Relaxed crystal structures

LaI (P-6m2), relaxed in r2SCAN:
{"group": "P-6m2", "cell": {"a": 4.041, "c": 4.857}, "sites": [["La", "1a", 0, 0, 0], ["I", "1d", "1/3", "2/3", 0.5]]}

TaS (P-6m2), relaxed in r2SCAN:
{"group": "P-6m2", "cell": {"a": 3.267, "c": 3.319}, "sites": [["Ta", "1a", 0, 0, 0], ["S", "1d", "1/3", "2/3", 0.5]]}

YI (P-6m2), relaxed in r2SCAN:
{"group": "P-6m2", "cell": {"a": 3.886, "c": 4.491}, "sites": [["Y", "1a", 0, 0, 0], ["I", "1d", "1/3", "2/3", 0.5]]}

ZnAl (P-6m2), relaxed in r2SCAN:
{"group": "P-6m2", "cell": {"a": 2.764, "c": 4.672}, "sites": [["Zn", "1a", 0, 0, 0], ["Al", "1d", "1/3", "2/3", 0.5]]}

MoN (P-6m2), relaxed in PBEsol:
{"group": "P-6m2", "cell": {"a": 2.845, "c": 2.824}, "sites": [["Mo", "1a", 0, 0, 0], ["N", "1d", "1/3", "2/3", 0.5]]}

RePt (P-6m2), relaxed in r2SCAN:
{"group": "P-6m2", "cell": {"a": 2.763, "c": 4.48}, "sites": [["Re", "1a", 0, 0, 0], ["Pt", "1d", "1/3", "2/3", 0.5]]}

RePt (Pmma), relaxed in r2SCAN:
{"group": "Pmma", "cell": {"a": 4.45, "b": 2.73, "c": 4.869}, "sites": [["Re", "2e", 0.25, 0, 0.3482], ["Pt", "2f", 0.25, 0.5, 0.8402]]}

IrZn (P-6m2), relaxed in PBEsol:
{"group": "P-6m2", "cell": {"a": 2.758, "c": 4.152}, "sites": [["Zn", "1a", 0, 0, 0], ["Ir", "1d", "1/3", "2/3", 0.5]]}

CuGa (P-6m2), relaxed in PBEsol:
{"group": "P-6m2", "cell": {"a": 2.785, "c": 3.992}, "sites": [["Cu", "1a", 0, 0, 0], ["Ga", "1d", "1/3", "2/3", 0.5]]}

CdZn (P-6m2), relaxed in r2SCAN:
{"group": "P-6m2", "cell": {"a": 2.902, "c": 4.978}, "sites": [["Zn", "1a", 0, 0, 0], ["Cd", "1d", "1/3", "2/3", 0.5]]}

PtAg (P-6m2), relaxed in PBEsol:
{"group": "P-6m2", "cell": {"a": 2.763, "c": 4.735}, "sites": [["Ag", "1a", 0, 0, 0], ["Pt", "1d", "1/3", "2/3", 0.5]]}

LiPt (P-6m2), relaxed in PBEsol:
{"group": "P-6m2", "cell": {"a": 2.721, "c": 4.197}, "sites": [["Li", "1a", 0, 0, 0], ["Pt", "1d", "1/3", "2/3", 0.5]]}

PtAu (P-6m2), relaxed in r2SCAN:
{"group": "P-6m2", "cell": {"a": 2.799, "c": 4.828}, "sites": [["Au", "1a", 0, 0, 0], ["Pt", "1d", "1/3", "2/3", 0.5]]}

PtAg (P-6m2), relaxed in r2SCAN:
{"group": "P-6m2", "cell": {"a": 2.783, "c": 4.788}, "sites": [["Ag", "1a", 0, 0, 0], ["Pt", "1d", "1/3", "2/3", 0.5]]}
